Relaxed structures from a DFT study of SiMe4 adsorbed on bare AlN(10-10)

They can include metastable forms and reference structures, such as a clean host or a free molecule. Learned potentials proposed many of the starting structures, and made any amorphous part.

A slab (Al48C4H12N48Si), relaxed in r2SCAN+rVV10 with the first 48 atoms held:
113
Lattice="10.556 0 0 -4.6852 8.7729 0 0 0 30" pbc="T T F"
N 8.3 0.931 5.001
N 0.482 2.393 5
N 3.22 3.856 5
N 5.958 5.318 5
N -1.861 6.78 5
N 0.877 8.242 5
Al 1.306 0.851 5.201
Al 4.044 2.313 5.201
Al 6.782 3.775 5.202
Al -1.037 5.237 5.201
Al 1.701 6.699 5.201
Al 4.439 8.161 5.201
Al 6.656 0.716 5.763
N 3.024 0.928 5.84
Al -1.162 2.178 5.763
N 5.762 2.39 5.841
Al 1.576 3.64 5.763
N -2.057 3.853 5.841
Al 4.313 5.102 5.763
N 0.681 5.315 5.84
Al -3.505 6.564 5.763
N 3.419 6.777 5.84
Al -0.767 8.026 5.763
N -4.399 8.239 5.84
N 6.92 0.221 7.64
N -0.898 1.683 7.64
N 1.84 3.146 7.64
N 4.577 4.608 7.64
N -3.241 6.07 7.64
N -0.503 7.532 7.64
Al -0.009 0.019 7.68
Al 2.728 1.482 7.68
Al 5.466 2.944 7.681
Al -2.352 4.406 7.681
Al 0.386 5.868 7.68
Al 3.123 7.33 7.68
Al 5.277 0.003 8.512
N 1.644 0.218 8.535
Al 8.015 1.465 8.512
N 4.381 1.681 8.535
Al 0.197 2.927 8.512
N 7.119 3.143 8.536
Al 2.934 4.389 8.512
N -0.699 4.605 8.535
Al 5.673 5.851 8.512
N 2.038 6.067 8.535
Al -2.146 7.314 8.512
N 4.777 7.529 8.535
Al 1.369 0.731 10.346
N 8.284 0.947 10.324
Al 4.108 2.193 10.346
N 0.471 2.409 10.32
Al 6.843 3.66 10.346
N 3.212 3.874 10.32
Al -0.977 5.125 10.343
N 5.953 5.34 10.324
Al 1.761 6.588 10.343
N -1.866 6.801 10.325
Al 4.5 8.046 10.345
N 0.862 8.259 10.325
Al 6.628 0.745 11.186
N 3.011 0.952 11.212
Al 9.372 2.21 11.169
N 5.751 2.416 11.217
Al 1.558 3.674 11.167
N -2.068 3.877 11.218
Al 4.298 5.138 11.169
N 0.668 5.339 11.213
Al -3.514 6.604 11.186
N 3.405 6.8 11.218
Al -0.785 8.061 11.204
N 6.141 8.262 11.217
N 6.922 0.195 13.023
N 9.664 1.659 13.007
N 1.851 3.123 13.001
N 4.594 4.589 13.007
N -3.221 6.054 13.022
N -0.494 7.515 13.041
Al 2.748 1.444 13.08
Al 5.48 2.907 13.09
Al -2.336 4.373 13.089
Al 0.402 5.837 13.073
Al 3.142 7.299 13.089
Al -4.672 8.761 13.089
Al 7.947 1.581 13.642
Al 0.138 3.035 13.635
Al 2.878 4.498 13.635
Al 5.614 5.973 13.642
Al 5.219 0.115 13.741
Al -2.207 7.424 13.741
N 1.647 0.216 13.854
N 4.381 1.676 13.855
N 7.127 3.127 13.864
N -0.682 4.581 13.861
N 2.049 6.039 13.861
N 4.785 7.513 13.864
H -1.455 6.09 15.322
H 1.221 7.517 15.326
H 4.978 0.3 15.861
H -2.23 7.73 15.858
C -1.795 6.756 16.143
C 0.857 8.168 16.148
H 0.845 4.991 16.576
H -2.583 6.205 16.662
H 1.752 8.513 16.671
Si -0.264 7.074 17.195
C 0.595 5.457 17.532
H -0.044 4.769 18.091
H 1.519 5.599 18.097
H 3.441 0.14 18.538
C -0.742 7.969 18.762
H -1.421 7.365 19.369
H 0.137 8.194 19.37

A slab (Al48C4H12N48Si), relaxed in r2SCAN+rVV10 with the first 48 atoms held:
113
Lattice="10.556 0 0 -4.6852 8.7729 0 0 0 30" pbc="T T F"
N 8.3 0.931 5.001
N 0.482 2.393 5
N 3.22 3.856 5
N 5.958 5.318 5
N -1.861 6.78 5
N 0.877 8.242 5
Al 1.306 0.851 5.201
Al 4.044 2.313 5.201
Al 6.782 3.775 5.202
Al -1.037 5.237 5.201
Al 1.701 6.699 5.201
Al 4.439 8.161 5.201
Al 6.656 0.716 5.763
N 3.024 0.928 5.84
Al -1.162 2.178 5.763
N 5.762 2.39 5.841
Al 1.576 3.64 5.763
N -2.057 3.853 5.841
Al 4.313 5.102 5.763
N 0.681 5.315 5.84
Al -3.505 6.564 5.763
N 3.419 6.777 5.84
Al -0.767 8.026 5.763
N -4.399 8.239 5.84
N 6.92 0.221 7.64
N -0.898 1.683 7.64
N 1.84 3.146 7.64
N 4.577 4.608 7.64
N -3.241 6.07 7.64
N -0.503 7.532 7.64
Al -0.009 0.019 7.68
Al 2.728 1.482 7.68
Al 5.466 2.944 7.681
Al -2.352 4.406 7.681
Al 0.386 5.868 7.68
Al 3.123 7.33 7.68
Al 5.277 0.003 8.512
N 1.644 0.218 8.535
Al 8.015 1.465 8.512
N 4.381 1.681 8.535
Al 0.197 2.927 8.512
N 7.119 3.143 8.536
Al 2.934 4.389 8.512
N -0.699 4.605 8.535
Al 5.673 5.851 8.512
N 2.038 6.067 8.535
Al -2.146 7.314 8.512
N 4.777 7.529 8.535
Al 1.366 0.737 10.343
N 8.296 0.955 10.326
Al 4.103 2.199 10.346
N 0.473 2.41 10.32
Al 6.845 3.656 10.347
N 3.203 3.873 10.327
Al -0.973 5.119 10.347
N 5.946 5.334 10.321
Al 1.765 6.581 10.346
N -1.87 6.797 10.321
Al 4.5 8.049 10.346
N 0.87 8.26 10.32
Al 6.64 0.751 11.171
N 3.01 0.951 11.217
Al -1.169 2.219 11.194
N 5.747 2.413 11.221
Al 1.545 3.668 11.194
N -2.071 3.877 11.215
Al 4.293 5.135 11.171
N 0.67 5.34 11.215
Al 7.032 6.597 11.171
N 3.408 6.801 11.22
Al -0.783 8.061 11.169
N -4.41 8.263 11.218
N 6.933 0.198 13.012
N -0.874 1.673 13.025
N 1.835 3.12 13.026
N 4.59 4.584 13.013
N 7.322 6.046 13.007
N -0.486 7.512 13.005
Al 2.743 1.452 13.083
Al 5.484 2.911 13.098
Al -2.326 4.373 13.088
Al 0.399 5.828 13.087
Al 3.141 7.297 13.098
Al -4.679 8.764 13.085
Al 5.215 0.123 13.642
Al 7.959 1.585 13.637
Al 2.867 4.503 13.637
Al 5.607 5.971 13.645
Al -2.2 7.418 13.639
Al 0.137 3.039 13.8
N 1.66 0.19 13.866
N 4.386 1.663 13.866
N 7.131 3.125 13.861
N -0.7 4.607 13.855
N 2.047 6.047 13.862
N 4.788 7.516 13.866
H 0.873 1.687 15.246
C 0.486 2.39 16.016
H 0.938 3.387 16.01
H -0.604 2.472 16.051
H 3.291 1.082 16.445
H -4.096 8.061 16.484
C 2.968 1.411 17.436
Si 1.108 1.444 17.548
C -4.31 8.506 17.459
H 3.395 2.403 17.601
H 5.159 8.525 17.572
H 3.399 0.739 18.183
H -3.904 7.857 18.238
C 0.538 2.348 19.081
H -0.552 2.404 19.129
H 0.928 3.368 19.109
H 0.884 1.837 19.983

A slab (Al48C4H12N48Si), relaxed in r2SCAN+rVV10 with the first 48 atoms held:
113
Lattice="10.556 0 0 -4.6852 8.7729 0 0 0 30" pbc="T T F"
N 8.3 0.931 5.001
N 0.482 2.393 5
N 3.22 3.856 5
N 5.958 5.318 5
N -1.861 6.78 5
N 0.877 8.242 5
Al 1.306 0.851 5.201
Al 4.044 2.313 5.201
Al 6.782 3.775 5.202
Al -1.037 5.237 5.201
Al 1.701 6.699 5.201
Al 4.439 8.161 5.201
Al 6.656 0.716 5.763
N 3.024 0.928 5.84
Al -1.162 2.178 5.763
N 5.762 2.39 5.841
Al 1.576 3.64 5.763
N -2.057 3.853 5.841
Al 4.313 5.102 5.763
N 0.681 5.315 5.84
Al -3.505 6.564 5.763
N 3.419 6.777 5.84
Al -0.767 8.026 5.763
N -4.399 8.239 5.84
N 6.92 0.221 7.64
N -0.898 1.683 7.64
N 1.84 3.146 7.64
N 4.577 4.608 7.64
N -3.241 6.07 7.64
N -0.503 7.532 7.64
Al -0.009 0.019 7.68
Al 2.728 1.482 7.68
Al 5.466 2.944 7.681
Al -2.352 4.406 7.681
Al 0.386 5.868 7.68
Al 3.123 7.33 7.68
Al 5.277 0.003 8.512
N 1.644 0.218 8.535
Al 8.015 1.465 8.512
N 4.381 1.681 8.535
Al 0.197 2.927 8.512
N 7.119 3.143 8.536
Al 2.934 4.389 8.512
N -0.699 4.605 8.535
Al 5.673 5.851 8.512
N 2.038 6.067 8.535
Al -2.146 7.314 8.512
N 4.777 7.529 8.535
Al 1.367 0.737 10.343
N 8.296 0.955 10.326
Al 4.103 2.199 10.346
N 0.473 2.41 10.32
Al 6.845 3.656 10.347
N 3.203 3.872 10.327
Al -0.973 5.119 10.347
N 5.946 5.334 10.321
Al 1.764 6.581 10.346
N -1.87 6.797 10.321
Al 4.5 8.049 10.345
N 0.87 8.26 10.32
Al 6.64 0.751 11.171
N 3.01 0.951 11.217
Al -1.169 2.219 11.194
N 5.747 2.413 11.221
Al 1.545 3.668 11.194
N -2.071 3.877 11.215
Al 4.292 5.135 11.171
N 0.669 5.34 11.215
Al 7.032 6.597 11.17
N 3.408 6.801 11.22
Al -0.784 8.061 11.17
N -4.41 8.263 11.217
N 6.933 0.198 13.012
N -0.874 1.673 13.025
N 1.835 3.12 13.026
N 4.589 4.584 13.013
N 7.322 6.045 13.007
N -0.486 7.513 13.006
Al 2.743 1.452 13.083
Al 5.484 2.91 13.098
Al -2.326 4.373 13.088
Al 0.399 5.828 13.088
Al 3.141 7.297 13.097
Al -4.678 8.764 13.084
Al 5.215 0.123 13.643
Al 7.959 1.584 13.637
Al 2.867 4.503 13.637
Al 5.607 5.971 13.644
Al -2.201 7.417 13.64
Al 0.137 3.039 13.8
N 1.659 0.19 13.866
N 4.386 1.663 13.866
N 7.131 3.124 13.861
N -0.7 4.607 13.855
N 2.047 6.047 13.861
N 4.788 7.516 13.865
H 0.863 1.682 15.245
C 0.486 2.389 16.016
H -0.601 2.508 16.04
H 0.971 3.37 16.023
H 3.197 0.896 16.44
H 6.246 8.068 16.466
C 2.905 1.258 17.429
Si 1.051 1.405 17.545
C -4.469 8.514 17.451
H 3.395 2.224 17.575
H 5.007 8.595 17.595
H 3.297 0.57 18.183
H -4.083 7.83 18.21
C 0.536 2.335 19.082
H -0.548 2.454 19.13
H 0.985 3.33 19.116
H 0.85 1.799 19.981

A slab (Al48C4H12N48Si), relaxed in r2SCAN+rVV10 with the first 48 atoms held:
113
Lattice="10.556 0 0 -4.6852 8.7729 0 0 0 30" pbc="T T F"
N 8.3 0.931 5.001
N 0.482 2.393 5
N 3.22 3.856 5
N 5.958 5.318 5
N -1.861 6.78 5
N 0.877 8.242 5
Al 1.306 0.851 5.201
Al 4.044 2.313 5.201
Al 6.782 3.775 5.202
Al -1.037 5.237 5.201
Al 1.701 6.699 5.201
Al 4.439 8.161 5.201
Al 6.656 0.716 5.763
N 3.024 0.928 5.84
Al -1.162 2.178 5.763
N 5.762 2.39 5.841
Al 1.576 3.64 5.763
N -2.057 3.853 5.841
Al 4.313 5.102 5.763
N 0.681 5.315 5.84
Al -3.505 6.564 5.763
N 3.419 6.777 5.84
Al -0.767 8.026 5.763
N -4.399 8.239 5.84
N 6.92 0.221 7.64
N -0.898 1.683 7.64
N 1.84 3.146 7.64
N 4.577 4.608 7.64
N -3.241 6.07 7.64
N -0.503 7.532 7.64
Al -0.009 0.019 7.68
Al 2.728 1.482 7.68
Al 5.466 2.944 7.681
Al -2.352 4.406 7.681
Al 0.386 5.868 7.68
Al 3.123 7.33 7.68
Al 5.277 0.003 8.512
N 1.644 0.218 8.535
Al 8.015 1.465 8.512
N 4.381 1.681 8.535
Al 0.197 2.927 8.512
N 7.119 3.143 8.536
Al 2.934 4.389 8.512
N -0.699 4.605 8.535
Al 5.673 5.851 8.512
N 2.038 6.067 8.535
Al -2.146 7.314 8.512
N 4.777 7.529 8.535
Al 1.365 0.74 10.335
N 8.297 0.948 10.325
Al 4.101 2.189 10.349
N 0.472 2.412 10.319
Al 6.837 3.664 10.341
N 3.207 3.867 10.326
Al -0.975 5.122 10.342
N 5.952 5.348 10.327
Al 1.762 6.591 10.34
N -1.869 6.795 10.312
Al 4.51 8.045 10.348
N 0.855 8.264 10.326
Al 6.636 0.748 11.168
N 2.991 0.938 11.235
Al -1.177 2.223 11.182
N 5.745 2.412 11.214
Al 1.546 3.677 11.183
N 8.476 3.877 11.201
Al 4.297 5.136 11.169
N 0.674 5.347 11.2
Al -3.494 6.598 11.208
N 3.41 6.802 11.214
Al -0.801 8.037 11.206
N -4.389 8.27 11.235
N 6.936 0.196 13.009
N -0.867 1.649 13.012
N 1.849 3.101 13.017
N 4.589 4.58 13.011
N -3.223 6.089 13.023
N -0.528 7.528 13.019
Al 2.772 1.451 13.061
Al 5.487 2.908 13.089
Al -2.338 4.396 13.068
Al 0.386 5.85 13.066
Al 3.141 7.293 13.088
Al 5.862 8.739 13.06
Al 5.214 0.102 13.639
Al 7.958 1.587 13.622
Al 2.864 4.505 13.625
Al 5.625 5.96 13.641
Al 0.136 3.037 13.731
N 7.136 3.13 13.845
N -0.689 4.586 13.775
N 2.039 6.046 13.845
N 4.396 1.653 13.851
N 4.791 7.503 13.852
N 1.634 0.234 14.037
Al -2.111 7.254 14.037
Si 1.359 0.742 15.703
H -0.649 2.518 15.738
H 0.915 3.389 15.745
C 0.427 2.422 15.947
C -1.746 6.615 15.881
H -2.209 5.629 16.004
H -0.67 6.424 15.969
H 3.365 2.071 16.321
H 5.047 8.518 16.342
H 3.686 0.373 16.581
H 6.32 7.343 16.58
C 2.916 1.138 16.664
H -2.038 7.217 16.74
C -4.476 8.401 16.673
H 0.426 2.424 17.044
H 2.656 1.24 17.723
H -4.411 8.667 17.732
